Relaxed surfaces of Nd2CuInS5 (Pnma)

Miller indices refer to the conventional cell with roughly a = 11.6 Å, b = 3.9 Å, c = 16.7 Å. A slab's termination, or an adsorbate's site, needn't be the most stable one. Unless it was free, the lattice is the bulk crystal's, which may come from another functional.

A (101) slab (8 Cu, 8 In, 16 Nd and 40 S atoms), relaxed in r2SCAN:
72
Lattice="3.897 0 0 0 20.3349 0 0 0 34.3066" pbc="T T F"
S 2.923 19.753 7.388
S 0.974 16.089 8.04
S 2.923 6.623 8.27
In 0.974 18.458 8.332
Cu 2.923 4.481 8.805
S 0.974 3.363 9.119
Cu 2.923 15.746 9.153
Nd 2.923 1.319 9.433
Nd 0.974 7.187 10.086
Nd 0.974 11.625 10.104
S 2.923 13.558 10.113
S 2.923 9.533 10.244
S 0.974 19.856 10.575
S 2.923 16.909 11.161
S 2.923 5.59 11.737
In 0.974 3.755 11.852
Nd 0.974 15.149 11.907
S 2.923 2.079 12.19
Nd 2.923 19.241 12.741
S 0.974 11.694 12.784
In 2.923 9.911 12.938
S 0.974 8.082 13.046
S 0.974 17.329 13.894
S 2.923 14.309 14.072
S 0.974 0.371 14.316
S 0.974 4.27 14.396
Nd 2.923 6.397 14.654
Nd 2.923 2.298 15.272
S 2.923 10.599 15.468
In 2.923 16.435 15.535
Nd 0.974 12.852 15.639
Cu 0.974 9.705 16.343
Cu 0.974 19.757 16.375
S 0.974 7.437 16.487
S 2.923 18.641 16.938
S 0.974 15.598 17.039
S 2.923 4.737 17.268
S 0.974 1.694 17.368
S 2.923 12.898 17.82
Cu 2.923 0.578 17.932
Cu 2.923 10.63 17.964
Nd 2.923 7.483 18.667
In 0.974 3.9 18.772
S 0.974 9.736 18.839
Nd 0.974 18.037 19.035
Nd 0.974 13.938 19.652
S 2.923 16.065 19.911
S 2.923 19.964 19.99
S 0.974 6.025 20.234
S 2.923 3.006 20.412
S 2.923 12.253 21.26
In 0.974 10.423 21.368
S 2.923 8.641 21.523
Nd 0.974 1.094 21.565
S 0.974 18.256 22.117
Nd 2.923 5.186 22.4
In 2.923 16.58 22.454
S 0.974 14.744 22.569
S 0.974 3.426 23.146
S 2.923 0.479 23.731
S 0.974 10.802 24.063
S 0.974 6.777 24.193
Nd 2.923 8.71 24.203
Nd 2.923 13.148 24.221
Nd 0.974 19.016 24.873
Cu 0.974 4.588 25.153
S 2.923 16.972 25.187
Cu 0.974 15.854 25.502
In 2.923 1.877 25.974
S 0.974 13.712 26.036
S 2.923 4.246 26.266
S 0.974 0.582 26.919

A (101) slab (8 Cu, 8 In, 16 Nd and 40 S atoms), relaxed in r2SCAN:
72
Lattice="3.897 0 0 0 20.3349 0 0 0 33.9088" pbc="T T F"
S 0.974 4.777 7.697
In 2.923 3.256 8.097
S 0.974 1.278 8.151
S 0.974 10.594 8.779
Nd 2.923 12.484 8.955
S 2.923 7.39 9.101
S 0.974 14.525 9.148
S 0.974 18.179 9.352
Nd 2.923 20.287 9.814
Nd 2.923 16.438 10.38
Nd 0.974 6.002 10.515
In 2.923 9.358 10.49
S 2.923 3.779 10.636
Cu 0.974 13.483 11.264
Cu 0.974 3.003 11.509
S 2.923 12.206 11.692
S 0.974 0.773 11.753
S 0.974 9.199 12.111
S 0.974 15.557 12.408
S 2.923 18.521 12.448
S 2.923 6.368 12.809
Cu 2.923 14.398 12.839
Cu 2.923 4.126 13.085
Nd 2.923 1.063 13.836
In 0.974 17.709 13.912
S 0.974 3.247 13.99
Nd 0.974 11.458 13.997
Nd 0.974 7.27 14.685
S 2.923 9.504 14.886
S 2.923 13.398 14.864
S 0.974 19.839 15.343
S 2.923 16.827 15.593
S 2.923 5.665 16.304
In 0.974 3.761 16.508
Nd 0.974 14.808 16.498
S 2.923 2.051 16.794
S 0.974 11.741 17.114
In 2.923 10.031 17.401
Nd 2.923 19.319 17.411
S 0.974 8.127 17.605
S 0.974 17.3 18.316
S 2.923 14.288 18.566
S 0.974 0.394 19.045
S 0.974 4.288 19.023
Nd 2.923 6.522 19.224
Nd 2.923 2.334 19.912
S 2.923 10.545 19.919
In 2.923 16.418 19.997
Nd 0.974 12.729 20.073
Cu 0.974 9.666 20.824
S 0.974 7.424 21.1
Cu 0.974 19.729 21.069
S 0.974 15.606 21.461
S 2.923 18.57 21.501
S 2.923 4.593 21.798
S 0.974 1.586 22.217
S 2.923 13.019 22.156
Cu 2.923 10.789 22.4
Cu 2.923 0.309 22.645
S 0.974 10.013 23.273
In 0.974 4.434 23.419
Nd 2.923 7.79 23.394
Nd 0.974 17.689 23.529
Nd 0.974 13.84 24.095
S 2.923 15.947 24.557
S 0.974 6.402 24.808
S 2.923 19.602 24.761
Nd 0.974 1.308 24.954
S 2.923 3.198 25.13
In 0.974 10.536 25.812
S 2.923 12.514 25.757
S 2.923 9.015 26.212

A (001) slab (4 Cu, 4 In, 8 Nd and 20 S atoms), relaxed in r2SCAN with the first 16 atoms held:
36
Lattice="3.897 0 0 0 11.5347 0 0 0 31.542" pbc="T T F"
S 2.923 10.253 12.195
S 0.974 6.899 12.872
Nd 2.923 1.553 13.183
S 0.974 3.657 13.471
In 0.974 9.281 13.887
Nd 2.923 5.499 14.59
S 0.974 0.132 14.838
S 2.923 8.53 15.409
S 2.923 2.763 16.133
S 0.974 5.899 16.704
Nd 2.923 11.267 16.952
In 0.974 3.514 17.655
S 0.974 9.424 18.071
Nd 2.923 7.321 18.359
S 0.974 1.132 18.67
S 2.923 4.485 19.347
S 0.974 3.311 7.763
S 2.923 11.301 8.332
Nd 0.974 5.848 8.925
In 2.923 2.142 9.008
S 2.923 7.875 9.393
Nd 0.974 10.192 9.98
S 2.923 4.531 10.45
S 0.974 1.366 10.991
Cu 2.923 6.798 11.486
Cu 0.974 4.831 11.607
Cu 0.974 10.598 19.935
Cu 2.923 1.031 20.056
S 0.974 7.133 20.551
S 2.923 10.299 21.092
Nd 0.974 4.424 21.562
S 2.923 2.108 22.149
In 2.923 7.909 22.534
Nd 0.974 0.08 22.617
S 2.923 5.533 23.21
S 0.974 9.078 23.779

A (100) slab (8 Cu, 8 In, 16 Nd and 40 S atoms), relaxed in r2SCAN with the first 26 atoms held:
72
Lattice="7.7939 0 0 0 16.7469 0 0 0 27.0547" pbc="T T F"
S 0.974 3.254 11.405
S 4.871 3.254 11.405
Nd 0.974 11.379 11.542
Nd 4.871 11.379 11.542
Cu 2.923 8.313 12.225
Cu 6.82 8.313 12.225
S 0.974 7.086 12.405
S 4.871 7.086 12.405
S 0.974 16.136 12.556
S 4.871 16.136 12.556
Nd 2.923 1.599 12.827
Nd 6.82 1.599 12.827
S 2.923 10.26 13.384
S 6.82 10.26 13.384
In 2.923 14.444 13.527
In 6.82 14.444 13.527
S 2.923 4.549 14.036
S 6.82 4.549 14.036
S 0.974 12.923 14.278
S 4.871 12.923 14.278
In 0.974 6.071 14.787
In 4.871 6.071 14.787
S 0.974 1.887 14.93
S 4.871 1.887 14.93
Nd 0.974 9.972 15.488
Nd 4.871 9.972 15.488
S 6.82 3.643 8.155
S 2.923 3.662 8.153
In 6.82 11.873 8.449
S 1.223 12.67 8.499
S 4.622 12.67 8.499
In 0.978 2.434 9.016
In 4.867 2.434 9.016
S 0.941 6.495 9.049
S 4.904 6.495 9.049
S 6.82 0.319 9.432
S 2.923 0.359 9.477
Cu 1 8.515 9.932
Cu 4.845 8.515 9.932
S 6.82 9.761 9.918
Nd 0.986 15.153 9.873
Nd 4.859 15.153 9.873
S 2.923 9.694 10.137
Nd 2.923 5.517 10.686
Nd 6.82 5.478 10.749
S 2.923 13.496 11.204
S 6.82 13.485 11.161
S 2.923 7.747 15.714
S 6.82 7.762 15.719
S 2.923 15.537 15.815
S 6.82 15.55 15.812
Cu 0.98 16.741 16.262
Cu 4.866 16.741 16.262
Nd 2.923 2.779 16.751
Nd 6.82 2.771 16.757
S 6.82 11.433 16.946
S 2.923 11.415 17.012
Nd 0.952 13.703 17.232
Nd 4.893 13.703 17.232
S 0.947 4.883 17.388
S 4.898 4.883 17.388
S 0.981 1.145 18.298
S 4.864 1.145 18.298
Nd 2.923 6.822 18.273
Nd 6.82 6.947 18.311
Cu 2.923 16.6 18.424
Cu 6.82 16.629 18.421
S 1.033 8.531 19.024
S 4.813 8.531 19.024
S 2.923 14.471 19.063
S 6.82 14.509 19.066
In 2.923 10.596 19.766

A (203) slab (12 Cu, 12 In, 24 Nd and 60 S atoms), relaxed in r2SCAN with the first 40 atoms held:
108
Lattice="3.897 0 0 0 48.1589 0 0 0 27.3793" pbc="T T F"
S 0.974 7.139 11.572
In 2.923 37.268 11.597
S 2.923 12.797 11.796
In 0.974 30.826 11.771
S 2.923 41.657 11.925
Nd 0.974 18.037 12.025
S 0.974 35.393 12.137
S 2.923 29.229 12.342
Cu 2.923 10.609 12.389
S 2.923 23.583 12.359
S 2.923 20.14 12.502
S 2.923 4.645 12.863
In 2.923 44.033 12.901
Cu 0.974 47.433 13.071
S 2.923 16.28 13.266
S 0.974 9.885 13.396
Nd 0.974 14.108 13.466
S 0.974 1.709 13.552
Nd 2.923 26.307 13.621
Nd 2.923 7.684 13.657
Nd 0.974 40.474 13.722
Nd 0.974 21.852 13.758
S 2.923 46.45 13.828
Nd 2.923 34.051 13.913
S 2.923 38.274 13.983
S 0.974 31.879 14.113
Cu 2.923 0.726 14.308
In 0.974 4.126 14.479
S 0.974 43.514 14.516
S 0.974 28.019 14.877
S 0.974 18.93 15.037
S 0.974 24.576 15.02
Cu 0.974 37.55 14.99
S 2.923 12.766 15.243
Nd 2.923 30.121 15.354
S 0.974 6.501 15.455
In 2.923 17.333 15.608
S 0.974 35.362 15.583
In 0.974 10.891 15.782
S 2.923 41.02 15.807
In 0.974 2.048 7.617
S 2.923 32.868 7.799
S 2.923 13.472 8.067
S 2.923 40.213 8.194
S 2.923 0.522 8.319
S 0.974 6.962 8.337
S 2.923 43.78 8.377
Nd 0.974 38.315 8.493
Cu 2.923 30.811 8.65
S 2.923 25.049 8.911
S 2.923 36.27 9.046
In 2.923 15.587 9.24
S 0.974 29.729 9.158
Cu 0.974 19.385 9.323
S 0.974 21.632 9.367
Nd 0.974 33.898 9.409
S 2.923 18.156 9.508
Nd 0.974 42.177 9.541
Cu 0.974 8.68 9.804
Nd 0.974 12.165 9.772
Nd 2.923 46.168 9.787
S 0.974 3.505 9.867
Nd 2.923 5.818 9.94
Nd 2.923 27.746 9.874
S 2.923 10.008 9.951
In 0.974 24.117 10.304
Cu 2.923 21.037 10.393
S 0.974 15.385 10.756
S 0.974 47.945 10.873
S 0.974 38.919 11.088
S 0.974 44.584 11.117
Nd 2.923 1.899 11.275
S 2.923 32.614 11.294
S 0.974 26.489 11.533
S 2.923 21.669 15.846
S 0.974 15.545 16.086
Nd 0.974 46.26 16.104
S 2.923 3.575 16.263
S 2.923 9.24 16.291
S 2.923 0.214 16.506
S 2.923 32.774 16.623
Cu 0.974 27.122 16.987
In 2.923 24.041 17.076
S 0.974 38.151 17.428
Nd 0.974 42.341 17.439
Nd 0.974 20.413 17.506
S 2.923 44.654 17.512
Nd 0.974 1.991 17.592
Nd 2.923 35.993 17.608
Cu 2.923 39.479 17.576
Nd 2.923 5.982 17.838
S 0.974 30.003 17.871
Nd 2.923 14.261 17.97
S 2.923 26.526 18.013
Cu 2.923 28.774 18.056
In 0.974 32.572 18.139
S 2.923 18.43 18.221
S 0.974 11.889 18.333
S 0.974 23.109 18.468
Cu 0.974 17.348 18.73
Nd 2.923 9.844 18.886
S 0.974 4.379 19.002
S 2.923 41.197 19.042
S 0.974 47.637 19.061
S 0.974 7.946 19.185
S 0.974 34.687 19.312
S 0.974 15.291 19.58
In 2.923 46.111 19.762
